Relaxed structures: Cmcm BaPd(010) on Fm-3m ZrN(100)

1 cell of BaPd(010) on 2 of ZrN(100), with [001] along [001]; the film is strained by +4.2% and −0.7% in the plane and −2.2% along its normal. The learned potential PET-MAD placed the film on the substrate, for up to three pairs of terminations. DFT then relaxed up to 6 Å on each side of the interface, with the rest of the substrate held and the rest of the film rigid, and the same atoms of each slab alone.

The interface (4 Ba, 12 N, 4 Pd and 12 Zr atoms), relaxed in r2SCAN+rVV10:
32
Lattice="3.2387 3.2387 0 -3.2387 3.2387 0 0 0 38.4" pbc="T T F"
N -3.234 3.24 7.472
N 0.004 3.24 7.472
Zr -1.618 1.62 7.676
Zr -1.618 4.858 7.676
N -1.617 1.619 9.827
N -1.617 4.857 9.827
Zr -0.001 3.237 9.86
Zr 3.238 3.238 9.86
N 0 0 12.137
Zr -1.619 1.619 12.137
Zr 1.619 1.619 12.137
N 0 3.239 12.137
Zr 0 0 14.427
N -1.619 1.619 14.427
N 1.619 1.619 14.427
Zr 0 3.239 14.427
N -0.007 0.007 16.746
Zr -1.627 1.627 16.687
Zr -1.618 4.857 16.657
N -0.001 3.24 16.76
Zr -0.021 0.021 18.89
Zr 0.009 3.231 18.925
N -1.615 4.853 18.962
N -1.635 1.636 19.069
Ba -2.036 2.049 22.01
Pd 1.077 2.181 22.802
Pd -0.467 0.487 24.363
Ba -0.477 3.732 25.191
Ba -0.476 0.491 27.687
Pd -0.473 3.737 28.516
Pd -2.088 2.111 29.953
Ba 1.146 2.114 30.961

The strained slab of Cmcm BaPd(010) alone (4 Ba and 4 Pd atoms), relaxed in r2SCAN+rVV10:
8
Lattice="3.2387 3.2387 0 -3.2387 3.2387 0 0 0 22.4" pbc="T T F"
Ba -2.095 2.119 6.692
Pd 1.137 2.124 7.704
Pd -0.487 0.502 9.137
Ba -0.488 3.744 9.966
Ba -0.49 0.505 12.434
Pd -0.487 3.75 13.264
Pd -2.102 2.125 14.7
Ba 1.132 2.128 15.708
